Relaxed structures from a DFT study of one H2 molecule in amorphous Ga2O3

They can include metastable forms, forms that only their symmetry keeps from distorting, and reference structures, such as a clean host or a free molecule. Many lattices were held, and may come from another functional. Learned potentials proposed many of the starting structures, and made any amorphous part.

A cell of the film with one added H2 (42 Ga, 2 H and 63 O atoms), relaxed in r2SCAN+rVV10:
107
Lattice="10.8116 -0.0692 -0.0352 -0.0692 10.5861 -0.1108 -0.0352 -0.1108 10.7491" pbc="T T T"
O 9.542 6.231 -0.092
O 6.129 0.892 0.081
Ga 9.806 0.433 0.23
Ga 6.966 2.662 0.249
Ga 1.02 3.13 0.196
O 4.484 6.483 0.246
O 10.673 9.266 0.228
Ga 2.627 6.423 0.493
O 1.466 5.014 0.737
O 8.535 1.761 0.8
Ga 8.049 5.566 1.022
O 7.892 9.74 0.973
O 4.007 2.17 1.28
O 7.109 7.142 1.293
Ga 4.838 0.38 1.403
O 1.9 9.822 1.628
O 6.486 3.761 1.747
Ga 5.283 7.408 1.652
O 4.768 9.151 1.996
O 0.618 3.052 2.107
O 10.099 0.325 2.198
O 2.819 7.208 2.195
Ga 8.074 8.418 2.318
Ga 0.179 9.356 2.288
Ga 7.963 0.695 2.367
Ga 4.697 3.488 2.38
O 9.829 7.782 2.418
Ga 1.451 4.646 2.558
O 8.681 5.086 2.705
O 6.119 0.931 2.767
O 3.289 4.617 2.756
Ga 2.988 9.043 2.942
Ga 10.371 1.919 3.119
O 5.376 6.363 3.249
Ga 7.452 3.718 3.444
O 8.562 2.214 3.494
O 8.085 9.867 3.55
O 3.654 0.271 3.655
O 0.645 5.752 3.745
Ga 3.558 6.317 3.717
Ga 9.662 6.385 3.705
O 1.127 9.025 3.858
O 5.556 3.528 4.035
O 7.88 7.41 4.197
Ga 5.409 0.279 4.323
O 3.514 8.108 4.513
O 0.508 1.251 4.553
Ga 2.357 1.076 4.726
Ga 6.501 6.274 4.758
H 1.415 3.634 5.053
H 0.657 3.729 5.061
O 7.542 4.736 5.124
Ga 7.774 9.201 5.219
O 5.908 9.41 5.205
O 2.999 2.648 5.252
O 2.91 5.561 5.255
Ga 4.718 2.982 5.584
O 10.09 6.384 5.572
Ga 1.087 5.828 5.705
Ga 1.179 9.035 5.654
O 5.712 1.431 5.768
O 9.82 2.922 6.018
Ga 4.594 8.347 5.972
O 2.43 10.389 5.973
O 5.326 6.643 6.128
Ga 10.323 1.182 6.164
O 8.458 0.337 6.432
Ga 8.431 3.881 6.502
O 10.604 9.901 6.46
O 1.525 7.536 6.652
O 8.121 8.315 6.809
Ga 3.633 5.471 6.933
Ga 6.934 1.154 7.133
O 4.724 4.009 7.121
Ga 9.215 6.858 7.111
O 1.645 4.903 7.301
O 0.92 1.73 7.479
O 7.28 2.935 7.637
O 3.91 8.876 7.6
O 8.992 5.162 7.74
Ga 9.287 9.541 7.728
Ga 2.248 0.496 7.773
Ga 1.236 3.392 8.194
O 6.418 -0.071 8.342
O 3.883 1.149 8.328
Ga 2.321 7.908 8.312
O 10.031 7.868 8.421
Ga 6.037 4.113 8.468
O 3.622 6.484 8.457
O 6.51 5.824 8.757
O 1.662 9.671 8.784
Ga 4.636 10.085 8.827
Ga 5.234 6.927 9.344
O 8.791 10.392 9.273
O 10.679 3.494 9.45
Ga 9.336 4.687 9.475
O 2.408 3.058 9.678
O 5.653 8.668 9.811
O 5.461 3.113 9.875
Ga 3.929 2.056 10.048
O 1.603 7.304 10.007
Ga 7.069 9.955 10.01
Ga 10.559 7.537 10.153
O 7.905 4.131 10.456
O 3.652 -0.007 10.566
Ga 1.685 10.184 10.614
O 0.661 1.152 10.67

A cell of the film with one added H2 (42 Ga, 2 H and 63 O atoms), relaxed in r2SCAN+rVV10:
107
Lattice="10.8116 -0.0692 -0.0352 -0.0692 10.5861 -0.1108 -0.0352 -0.1108 10.7491" pbc="T T T"
O 6.176 0.905 0.054
Ga 0.974 3.185 0.128
Ga 9.824 0.466 0.232
Ga 6.984 2.679 0.223
O 4.469 6.546 0.221
O 10.686 9.292 0.239
Ga 2.612 6.48 0.461
O 1.468 5.06 0.689
O 8.551 1.79 0.821
O 7.924 9.759 0.949
Ga 8.078 5.573 0.983
O 4.085 2.2 1.225
O 7.134 7.15 1.256
Ga 4.887 0.39 1.358
Ga 5.319 7.422 1.621
O 1.941 9.829 1.59
O 6.5 3.78 1.718
O 0.4 3.204 1.988
O 4.775 9.152 1.951
O 10.125 0.348 2.207
O 2.734 7.211 2.192
Ga 8.127 8.419 2.244
Ga 4.708 3.524 2.348
Ga 0.207 9.368 2.269
Ga 7.991 0.701 2.367
H 2.02 1.171 2.39
O 9.866 7.766 2.435
Ga 1.423 4.665 2.5
H 2.12 1.897 2.553
O 6.15 0.927 2.749
O 3.258 4.602 2.717
O 8.677 5.09 2.669
Ga 3.022 9.062 2.93
Ga 10.367 1.98 3.092
O 5.353 6.337 3.187
Ga 7.458 3.713 3.41
O 8.558 2.21 3.532
O 8.117 9.838 3.531
O 3.707 0.268 3.683
Ga 3.535 6.314 3.671
Ga 9.653 6.349 3.703
O 0.571 5.548 3.829
O 1.169 9.078 3.829
O 5.547 3.568 4.015
O 7.829 7.354 4.148
Ga 5.449 0.327 4.331
O 0.52 1.377 4.54
O 3.551 8.103 4.469
Ga 2.371 1.129 4.69
Ga 6.452 6.205 4.712
O 7.569 4.734 5.081
Ga 7.724 9.037 5.102
O 2.898 5.587 5.22
O 5.915 9.439 5.199
O 2.974 2.703 5.261
O 10.116 6.542 5.539
Ga 4.702 3.005 5.571
Ga 1.17 9.077 5.628
Ga 1.075 5.845 5.703
O 5.764 1.491 5.756
Ga 4.591 8.369 5.943
O 2.446 10.423 5.934
O 10.034 3.148 6.028
Ga 10.364 1.326 6.148
O 5.329 6.658 6.097
O 10.626 9.969 6.387
Ga 8.527 3.953 6.461
O 8.597 0.584 6.56
O 1.554 7.576 6.618
O 8.138 8.431 6.765
Ga 3.636 5.503 6.894
Ga 6.985 1.261 7.138
O 4.744 4.053 7.099
Ga 9.248 6.979 7.091
O 1.65 4.942 7.267
O 0.93 1.743 7.498
O 7.344 3.047 7.602
O 3.935 8.915 7.574
Ga 9.291 9.707 7.647
Ga 2.272 0.521 7.733
O 8.99 5.284 7.698
Ga 1.231 3.426 8.134
O 6.455 -0.007 8.303
O 3.899 1.192 8.292
Ga 2.333 7.952 8.275
Ga 6.069 4.174 8.439
O 3.627 6.521 8.42
O 10.035 7.995 8.389
O 6.521 5.88 8.771
O 1.682 9.71 8.758
Ga 4.674 10.14 8.782
Ga 5.228 6.979 9.315
O 8.891 -0.155 9.387
O 10.663 3.54 9.378
Ga 9.33 4.748 9.413
O 2.399 3.098 9.643
O 5.498 3.124 9.817
O 5.683 8.715 9.767
Ga 3.933 2.11 10.003
O 1.6 7.349 9.963
Ga 7.11 9.981 9.967
Ga 10.556 7.597 10.101
O 7.931 4.146 10.419
O 3.681 0.031 10.531
O 9.512 6.17 10.61
Ga 1.714 10.218 10.58
O 0.679 1.184 10.672

A cell of the film with one added H2 (42 Ga, 2 H and 63 O atoms), relaxed in r2SCAN+rVV10:
107
Lattice="10.8116 -0.0692 -0.0352 -0.0692 10.5861 -0.1108 -0.0352 -0.1108 10.7491" pbc="T T T"
O 6.171 0.834 0.148
Ga 1.012 3.12 0.116
O 4.344 6.768 0.241
Ga 9.804 0.405 0.268
Ga 6.967 2.596 0.258
H 4.38 4.576 0.269
O 10.654 9.235 0.267
H 3.678 4.348 0.386
Ga 2.518 6.502 0.552
O 1.474 4.99 0.763
O 8.548 1.743 0.892
Ga 7.998 5.547 0.984
O 7.915 9.707 0.99
O 4.004 2.132 1.295
O 7.085 7.128 1.282
Ga 4.834 0.376 1.414
O 1.923 9.759 1.613
Ga 5.283 7.455 1.666
O 6.454 3.687 1.754
O 0.613 2.992 2.035
O 4.737 9.17 2.057
O 10.104 0.261 2.245
O 2.662 7.159 2.3
Ga 8.129 8.361 2.275
Ga 0.199 9.294 2.286
Ga 7.958 0.639 2.419
Ga 4.669 3.452 2.412
O 9.866 7.69 2.448
Ga 1.443 4.553 2.57
O 8.649 5.024 2.639
O 6.124 0.917 2.821
O 3.25 4.541 2.882
Ga 2.972 9.039 3.002
Ga 10.379 1.89 3.068
O 5.317 6.32 3.195
Ga 7.466 3.64 3.411
O 8.595 2.162 3.594
O 8.097 9.78 3.567
O 3.618 0.298 3.71
Ga 9.616 6.27 3.706
Ga 3.52 6.275 3.764
O 0.507 5.409 3.874
O 1.142 9.039 3.868
O 5.551 3.587 4.078
O 7.824 7.29 4.12
Ga 5.376 0.28 4.367
O 3.521 8.066 4.541
O 0.501 1.398 4.588
Ga 6.464 6.111 4.686
Ga 2.34 1.113 4.796
O 7.669 4.671 5.062
Ga 7.656 8.95 5.108
O 5.866 9.406 5.229
O 2.868 5.591 5.345
O 2.944 2.681 5.392
Ga 4.693 2.987 5.614
O 10.06 6.491 5.551
Ga 1.02 5.831 5.712
Ga 1.132 9.017 5.668
O 5.718 1.454 5.783
Ga 4.618 8.236 5.995
O 2.397 10.36 5.988
O 5.488 6.623 6.114
Ga 10.314 1.206 6.165
O 10.504 9.851 6.324
O 10.113 3.088 6.421
Ga 8.532 3.927 6.51
O 8.552 0.577 6.603
O 1.462 7.522 6.682
O 8.069 8.393 6.785
Ga 3.355 5.23 7.081
Ga 9.199 6.96 7.103
Ga 6.931 1.236 7.172
O 4.694 4 7.166
O 1.477 4.84 7.293
O 0.833 1.533 7.569
O 7.294 3.036 7.588
O 3.939 8.791 7.627
O 8.924 5.276 7.745
Ga 9.221 9.672 7.668
Ga 2.267 0.448 7.797
Ga 0.846 3.292 7.997
O 6.44 -0.026 8.35
O 3.901 1.107 8.285
Ga 2.29 7.877 8.318
O 9.964 7.975 8.412
Ga 6.03 4.125 8.487
O 3.546 6.414 8.456
O 1.679 9.628 8.808
Ga 4.663 10.073 8.799
O 6.439 5.809 8.937
Ga 5.143 6.972 9.311
O 8.79 10.397 9.31
O 10.572 3.476 9.457
Ga 9.263 4.711 9.456
O 2.332 2.986 9.566
O 5.507 2.952 9.789
O 5.68 8.684 9.778
Ga 3.874 2.036 10.001
O 1.508 7.256 9.981
Ga 7.088 9.934 10.014
Ga 10.487 7.558 10.115
O 3.664 0.006 10.548
O 7.87 4.085 10.453
O 9.442 6.135 10.635
Ga 1.697 10.182 10.623
O 0.644 1.117 10.678

A cell of the film (42 Ga and 63 O atoms), relaxed in r2SCAN+rVV10:
105
Lattice="10.8116 -0.0692 -0.0352 -0.0692 10.5861 -0.1108 -0.0352 -0.1108 10.7491" pbc="T T T"
O 6.146 0.881 0.102
Ga 6.978 2.648 0.244
Ga 1.004 3.131 0.185
Ga 9.811 0.427 0.251
O 4.437 6.519 0.26
O 10.674 9.251 0.258
Ga 2.578 6.422 0.529
O 8.543 1.757 0.835
O 1.428 5.003 0.781
Ga 8.05 5.558 0.989
O 7.891 9.725 0.987
O 4.024 2.175 1.28
O 7.108 7.13 1.275
Ga 4.843 0.381 1.409
Ga 5.293 7.418 1.643
O 1.902 9.844 1.645
O 6.491 3.743 1.739
O 4.745 9.144 1.994
O 0.646 2.985 2.095
O 10.093 0.304 2.221
O 2.715 7.205 2.233
Ga 8.104 8.385 2.29
Ga 0.184 9.337 2.298
Ga 7.969 0.672 2.39
Ga 4.706 3.489 2.384
O 9.849 7.728 2.447
Ga 1.472 4.563 2.591
O 3.304 4.626 2.737
O 8.674 5.063 2.668
O 6.128 0.913 2.788
Ga 2.979 9.054 2.961
Ga 10.374 1.909 3.128
O 5.352 6.353 3.22
Ga 7.466 3.695 3.424
O 8.567 2.19 3.534
O 8.107 9.822 3.558
O 3.654 0.286 3.674
Ga 3.539 6.326 3.709
Ga 9.654 6.313 3.715
O 0.547 5.455 3.868
O 1.129 9.009 3.868
O 5.563 3.556 4.045
O 7.83 7.351 4.17
Ga 5.402 0.294 4.351
O 3.536 8.111 4.507
O 0.516 1.287 4.567
Ga 2.359 1.108 4.745
Ga 6.459 6.195 4.73
O 7.59 4.726 5.093
Ga 7.722 9.053 5.147
O 2.959 2.712 5.222
O 2.885 5.58 5.243
O 5.899 9.421 5.225
Ga 4.687 2.988 5.578
O 10.109 6.514 5.556
Ga 1.061 5.809 5.729
Ga 1.154 9.036 5.665
O 5.707 1.452 5.785
O 9.99 3.057 6.029
Ga 4.589 8.338 5.98
O 2.432 10.389 5.971
O 5.322 6.625 6.114
Ga 10.342 1.252 6.178
O 8.54 0.482 6.537
Ga 8.508 3.901 6.474
O 10.614 9.928 6.452
O 1.536 7.537 6.661
O 8.108 8.37 6.794
Ga 3.625 5.468 6.914
Ga 6.95 1.203 7.146
O 4.726 4.015 7.118
Ga 9.222 6.92 7.11
O 1.639 4.884 7.279
O 0.923 1.711 7.515
O 7.319 2.992 7.607
O 3.92 8.872 7.609
O 8.995 5.218 7.717
Ga 9.258 9.636 7.691
Ga 2.241 0.467 7.781
Ga 1.231 3.382 8.181
O 6.425 -0.037 8.344
O 3.869 1.149 8.328
Ga 2.321 7.899 8.319
O 3.614 6.473 8.445
O 10.011 7.938 8.412
Ga 6.054 4.128 8.456
O 6.499 5.837 8.795
O 1.674 9.654 8.81
Ga 4.645 10.098 8.822
O 8.79 10.388 9.303
O 10.674 3.504 9.436
Ga 9.334 4.702 9.445
Ga 5.204 6.932 9.353
O 2.405 3.075 9.683
O 5.486 3.086 9.842
O 5.655 8.674 9.806
Ga 3.927 2.068 10.043
O 1.581 7.272 9.997
Ga 7.075 9.949 10.013
Ga 10.546 7.555 10.124
O 7.917 4.114 10.435
O 3.661 0.006 10.571
O 9.49 6.135 10.626
Ga 1.697 10.195 10.63
O 0.655 1.146 10.657

A cell of the film (42 Ga and 63 O atoms), relaxed in r2SCAN+rVV10:
105
Lattice="10.5724 -0.0735 -0.2664 -0.0715 10.5993 0.0797 -0.2648 0.0757 10.5738" pbc="T T T"
O 10.171 0.235 0.211
Ga 7.939 7.074 0.189
Ga 1.08 9.779 0.228
O 2.278 5.367 0.383
O 9.332 5.812 0.412
O 6.745 2.858 0.52
O 4.282 7.096 0.541
O 8.426 8.781 0.512
O 5.041 9.777 0.635
Ga 3.118 1.488 0.925
Ga 0.738 6.52 0.904
O 9.364 2.635 0.956
O 2.02 2.937 1.133
Ga 6.139 4.52 1.079
O 6.661 6.398 1.306
Ga 7.818 1.642 1.48
O 0.721 8.319 1.513
O 2.185 10.544 1.528
Ga 9.549 4.266 1.774
O 4.56 4.075 2.005
Ga 9.413 9.254 2.057
Ga 2.499 4.43 2.233
O 4.372 1.341 2.313
O 0.572 5.186 2.288
Ga 4.354 7.116 2.341
Ga 4.72 10.159 2.385
O 8.551 0.311 2.546
O 7.818 4.577 2.489
O 2.897 6.19 2.825
O 8.93 7.639 2.987
O 3.695 8.754 2.964
Ga 7.452 6.425 3.055
Ga 1.851 9.269 3.068
O 6.914 2.107 3.287
Ga 5.058 2.813 3.339
O 6.133 9.784 3.545
O 0.148 10.049 3.458
O 5.727 6.973 3.647
O 9.595 3.059 3.703
Ga 10.122 1.025 3.751
O 2.329 4.079 4.141
Ga 7.283 0.484 4.231
Ga 7.796 3.729 4.251
O 1.262 7.818 4.326
O 5.885 4.255 4.352
Ga 10.016 6.971 4.427
Ga 2.115 6.02 4.495
O 1.148 1.828 4.658
O 8.265 5.848 4.692
Ga 5.75 8.431 4.746
O 4.496 2.025 4.944
O 2.451 10.119 4.853
Ga 0.61 3.638 4.984
O 8.917 0.432 5.084
Ga 2.842 1.276 5.235
O 0.435 5.534 5.182
Ga 4.968 4.975 5.735
O 3.539 6.137 5.715
Ga 1.126 9.184 5.782
O 6.375 0.444 5.928
O 9.922 8.242 5.853
O 7.262 8.366 5.92
O 7.625 3.048 6.008
O 4.701 8.778 6.195
Ga 5.92 2.198 6.372
Ga 7.876 6.617 6.369
Ga 9.142 9.821 6.55
O 0.055 3.083 6.79
O 6.126 6.036 6.781
Ga 3.61 7.519 6.934
O 0.364 10.549 6.955
O 2.751 1.698 7.094
O 4.908 3.691 7.058
O 1.871 8.083 7.09
O 9.124 5.486 7.183
Ga 6.193 9.581 7.2
Ga 8.965 3.474 7.29
Ga 0.937 1.603 7.55
O 7.921 9.83 7.95
O 5.743 1.763 8.3
Ga 3.848 2.689 8.315
O 8.809 1.891 8.513
Ga 6.299 5.435 8.512
O 3.986 7.067 8.641
O 7.607 4.128 8.684
Ga 0.945 8.206 8.657
O 5.17 9.582 8.747
O 2.864 4.188 8.849
Ga 9.312 5.618 9.043
O 7.548 6.805 8.968
O 10.261 9.316 9.02
Ga 7.166 2.46 9.35
O 1.079 1.872 9.399
O 10.248 3.98 9.373
O 0.292 6.747 9.541
O 2.219 9.068 9.744
Ga 8.58 10.06 9.676
Ga 5.359 0.472 9.791
O 3.856 1.625 9.94
O 5.228 4.936 9.898
Ga 3.537 5.74 9.882
Ga 4.009 8.6 9.933
Ga 9.984 2.061 9.995
Ga 1.463 3.83 9.965
O 7.203 0.708 10.335

A cell of the film with one added H2 (42 Ga, 2 H and 63 O atoms), relaxed in r2SCAN+rVV10:
107
Lattice="10.5724 -0.0735 -0.2664 -0.0715 10.5993 0.0797 -0.2648 0.0757 10.5738" pbc="T T T"
O 10.17 0.236 0.222
Ga 7.937 7.075 0.187
Ga 1.084 9.783 0.234
O 2.271 5.377 0.37
O 9.319 5.801 0.416
O 6.739 2.853 0.52
O 4.288 7.092 0.549
O 8.435 8.78 0.497
O 5.057 9.761 0.647
Ga 3.12 1.488 0.928
O 9.357 2.638 0.947
Ga 0.734 6.524 0.907
O 2.022 2.936 1.14
Ga 6.153 4.522 1.088
O 6.662 6.409 1.312
Ga 7.817 1.642 1.479
O 0.715 8.325 1.518
O 2.184 10.547 1.537
Ga 9.543 4.268 1.768
O 4.561 4.081 2.003
Ga 9.414 9.264 2.043
Ga 2.497 4.432 2.232
O 4.377 1.342 2.311
O 0.573 5.178 2.274
Ga 4.352 7.116 2.348
Ga 4.718 10.158 2.39
O 8.546 0.31 2.543
O 7.81 4.576 2.486
O 2.886 6.194 2.818
O 8.921 7.649 2.979
O 3.691 8.754 2.967
Ga 7.446 6.43 3.055
Ga 1.849 9.273 3.071
O 6.911 2.107 3.286
Ga 5.056 2.815 3.338
O 0.142 10.045 3.465
O 6.128 9.783 3.551
O 9.588 3.053 3.693
O 5.721 6.971 3.655
Ga 10.117 1.022 3.75
O 2.333 4.082 4.145
Ga 7.276 0.485 4.232
Ga 7.793 3.73 4.249
O 1.262 7.821 4.332
O 5.882 4.253 4.353
Ga 10.006 6.986 4.409
Ga 2.11 6.021 4.492
O 1.149 1.829 4.64
O 8.257 5.851 4.688
Ga 5.745 8.43 4.751
O 2.452 10.122 4.848
O 4.494 2.024 4.941
Ga 0.604 3.631 4.966
O 8.909 0.432 5.081
O 0.406 5.53 5.117
Ga 2.84 1.277 5.234
Ga 4.964 4.977 5.735
O 3.543 6.152 5.703
Ga 1.123 9.192 5.777
O 6.373 0.446 5.933
O 9.922 8.235 5.855
O 7.262 8.368 5.918
O 7.623 3.049 6.006
O 4.701 8.779 6.203
Ga 5.917 2.201 6.368
Ga 7.878 6.62 6.366
Ga 9.138 9.819 6.543
O 0.045 3.074 6.773
O 6.128 6.035 6.779
Ga 3.605 7.522 6.94
O 0.354 10.561 6.934
O 2.746 1.699 7.093
O 4.902 3.69 7.057
O 1.884 8.131 7.101
O 9.13 5.488 7.179
Ga 6.193 9.581 7.202
Ga 8.963 3.472 7.287
H 1.075 5.583 7.266
Ga 0.931 1.604 7.549
H 1.694 5.313 7.59
O 7.923 9.826 7.947
O 5.741 1.761 8.303
Ga 3.866 2.656 8.323
O 8.811 1.888 8.514
Ga 6.307 5.436 8.507
O 3.977 7.057 8.644
O 7.612 4.125 8.678
Ga 0.948 8.215 8.664
O 5.176 9.573 8.754
O 2.922 4.142 8.922
Ga 9.308 5.619 9.044
O 7.556 6.804 8.964
O -0.292 9.429 9.273
O 1.077 1.872 9.399
Ga 7.166 2.46 9.351
O 10.256 3.984 9.364
O 0.253 6.785 9.563
Ga 8.59 10.065 9.667
Ga 5.367 0.458 9.803
O 2.222 9.057 9.765
O 3.853 1.586 9.943
O 5.258 4.953 9.909
Ga 3.559 5.734 9.904
Ga 4.013 8.594 9.939
Ga 9.984 2.06 9.995
Ga 1.467 3.827 9.976
O 7.208 0.707 10.332

A cell of the film with one added H2 (42 Ga, 2 H and 63 O atoms), relaxed in r2SCAN+rVV10:
107
Lattice="10.5724 -0.0735 -0.2664 -0.0715 10.5993 0.0797 -0.2648 0.0757 10.5738" pbc="T T T"
O 10.18 0.233 0.193
Ga 7.929 7.072 0.186
Ga 1.085 9.762 0.225
O 2.274 5.377 0.397
O 9.317 5.804 0.419
O 6.735 2.846 0.518
O 8.433 8.775 0.506
O 4.291 7.094 0.559
O 5.016 9.798 0.648
Ga 3.116 1.486 0.914
Ga 0.718 6.512 0.908
O 9.36 2.625 0.955
O 2.024 2.938 1.128
Ga 6.15 4.518 1.087
O 6.656 6.409 1.313
Ga 7.816 1.631 1.476
O 0.707 8.314 1.513
O 2.186 10.538 1.521
Ga 9.543 4.25 1.791
O 4.56 4.076 2.001
Ga 9.422 9.238 2.051
Ga 2.498 4.431 2.233
O 4.356 1.347 2.316
O 0.565 5.179 2.291
Ga 4.356 7.116 2.357
Ga 4.711 10.166 2.402
O 8.554 0.302 2.545
O 7.797 4.573 2.477
O 2.897 6.189 2.832
O 8.932 7.637 2.993
O 3.693 8.756 2.981
Ga 7.451 6.424 3.057
Ga 1.852 9.275 3.076
O 6.911 2.096 3.284
Ga 5.061 2.812 3.333
O 0.151 10.046 3.448
O 6.128 9.782 3.552
Ga 10.112 1.016 3.731
O 9.578 3.085 3.682
O 5.727 6.973 3.659
O 2.326 4.077 4.142
Ga 7.282 0.478 4.241
Ga 7.788 3.731 4.245
O 5.883 4.258 4.341
O 1.277 7.828 4.332
Ga 10.022 6.987 4.433
Ga 2.118 6.02 4.501
O 1.124 1.847 4.611
O 8.265 5.84 4.689
Ga 5.744 8.43 4.757
O 4.506 2.023 4.943
O 2.455 10.151 4.867
Ga 0.591 3.653 4.969
O 8.922 0.449 5.086
Ga 2.818 1.333 5.21
O 0.435 5.547 5.179
Ga 4.974 4.965 5.733
O 3.541 6.117 5.721
O 9.937 8.272 5.844
Ga 1.158 9.182 5.801
O 6.37 0.418 5.938
O 7.264 8.355 5.919
O 7.606 3.036 5.996
O 4.707 8.753 6.223
Ga 5.914 2.176 6.376
Ga 7.87 6.611 6.366
Ga 9.187 9.854 6.556
O 0.011 3.098 6.761
O 6.122 6.036 6.778
O 2.691 1.906 7.022
Ga 3.61 7.487 6.95
O 0.402 10.577 6.958
O 4.938 3.697 7.076
O 1.849 8.006 7.083
O 9.115 5.484 7.182
Ga 6.232 9.546 7.213
Ga 8.933 3.474 7.276
H 3.372 10.198 7.382
Ga 0.92 1.656 7.54
O 7.959 9.838 7.939
H 2.92 10.212 7.972
O 5.739 1.745 8.299
Ga 3.84 2.72 8.311
O 8.806 1.896 8.505
Ga 6.284 5.43 8.507
O 7.598 4.124 8.681
O 4.001 7.059 8.656
Ga 0.946 8.163 8.663
O 5.304 9.509 8.82
O 2.867 4.214 8.867
Ga 9.288 5.602 9.047
O 7.54 6.796 8.966
Ga 7.162 2.454 9.35
O -0.291 9.377 9.276
O 1.08 1.888 9.388
O 10.242 3.978 9.385
O 0.272 6.723 9.548
Ga 8.591 10.051 9.672
Ga 5.366 0.464 9.79
O 2.226 9.019 9.759
O 3.839 1.605 9.911
O 5.234 4.933 9.909
Ga 3.545 5.742 9.908
Ga 4.035 8.589 9.95
Ga 9.983 2.063 9.989
Ga 1.458 3.847 9.971
O 7.211 0.704 10.335

A cell of the film with one added H2 (42 Ga, 2 H and 63 O atoms), relaxed in r2SCAN+rVV10:
107
Lattice="10.5724 -0.0735 -0.2664 -0.0715 10.5993 0.0797 -0.2648 0.0757 10.5738" pbc="T T T"
O 10.17 0.273 0.184
Ga 7.909 7.101 0.176
Ga 1.068 9.792 0.228
O 2.288 5.384 0.361
O 9.317 5.852 0.385
O 6.721 2.854 0.529
O 4.291 7.105 0.533
O 8.426 8.793 0.535
O 5.025 9.79 0.635
Ga 3.137 1.484 0.913
O 9.322 2.68 0.904
Ga 0.765 6.537 0.884
O 2.074 2.96 1.075
Ga 6.127 4.522 1.073
O 6.661 6.392 1.308
Ga 7.82 1.644 1.486
O 0.731 8.328 1.518
O 2.156 10.567 1.544
Ga 9.516 4.342 1.662
O 4.561 4.081 2.01
Ga 9.397 9.237 2.102
Ga 2.501 4.432 2.203
O 0.563 5.188 2.246
O 4.364 1.34 2.324
H 0.239 1.921 2.297
Ga 4.356 7.111 2.335
Ga 4.722 10.16 2.39
O 8.569 0.31 2.549
H 0.808 1.455 2.459
O 7.836 4.573 2.486
O 2.899 6.181 2.818
O 3.693 8.75 2.949
O 8.931 7.615 2.996
Ga 7.449 6.412 3.061
Ga 1.847 9.236 3.071
O 6.917 2.098 3.282
Ga 5.064 2.814 3.339
O 6.138 9.782 3.541
O 0.136 9.981 3.544
O 5.726 6.973 3.646
Ga 10.145 1.014 3.794
O 9.593 3.009 3.762
O 2.294 4.043 4.098
Ga 7.291 0.48 4.234
Ga 7.822 3.714 4.246
O 5.905 4.256 4.338
O 1.272 7.783 4.331
Ga 10.022 6.948 4.437
Ga 2.118 5.981 4.489
O 8.267 5.836 4.695
Ga 5.754 8.431 4.745
O 2.466 10.101 4.849
O 1.144 1.789 4.854
O 4.506 2.035 4.95
Ga 0.597 3.621 5.011
O 8.914 0.411 5.101
O 0.44 5.513 5.188
Ga 2.88 1.244 5.272
Ga 4.991 4.971 5.727
O 3.542 6.111 5.708
Ga 1.115 9.175 5.763
O 6.368 0.437 5.926
O 9.915 8.215 5.865
O 7.265 8.373 5.916
O 7.62 3.049 6.009
O 4.702 8.769 6.193
Ga 5.93 2.195 6.378
Ga 7.879 6.627 6.361
Ga 9.139 9.801 6.563
O 0.057 3.115 6.836
O 6.129 6.045 6.773
Ga 3.603 7.507 6.917
O 0.365 10.513 6.984
O 2.787 1.661 7.126
O 4.924 3.695 7.058
O 1.871 8.082 7.08
O 9.118 5.494 7.18
Ga 6.192 9.577 7.201
Ga 8.949 3.48 7.289
Ga 0.95 1.598 7.509
O 7.915 9.828 7.961
O 5.753 1.77 8.303
Ga 3.862 2.693 8.316
O 8.784 1.909 8.501
Ga 6.297 5.451 8.506
O 3.986 7.08 8.63
Ga 0.941 8.225 8.642
O 7.608 4.152 8.699
O 5.171 9.586 8.749
O 2.877 4.205 8.82
Ga 9.313 5.64 9.028
O 7.532 6.834 8.957
O 10.242 9.297 9.043
O 1.076 1.893 9.366
Ga 7.158 2.482 9.363
O 10.25 4.007 9.394
O 0.302 6.754 9.527
O 2.209 9.085 9.743
Ga 8.571 10.07 9.69
Ga 5.367 0.475 9.789
O 3.869 1.629 9.937
Ga 9.979 2.087 9.949
Ga 1.472 3.84 9.923
O 5.228 4.943 9.892
Ga 3.542 5.751 9.865
Ga 3.998 8.611 9.927
O 7.202 0.715 10.343
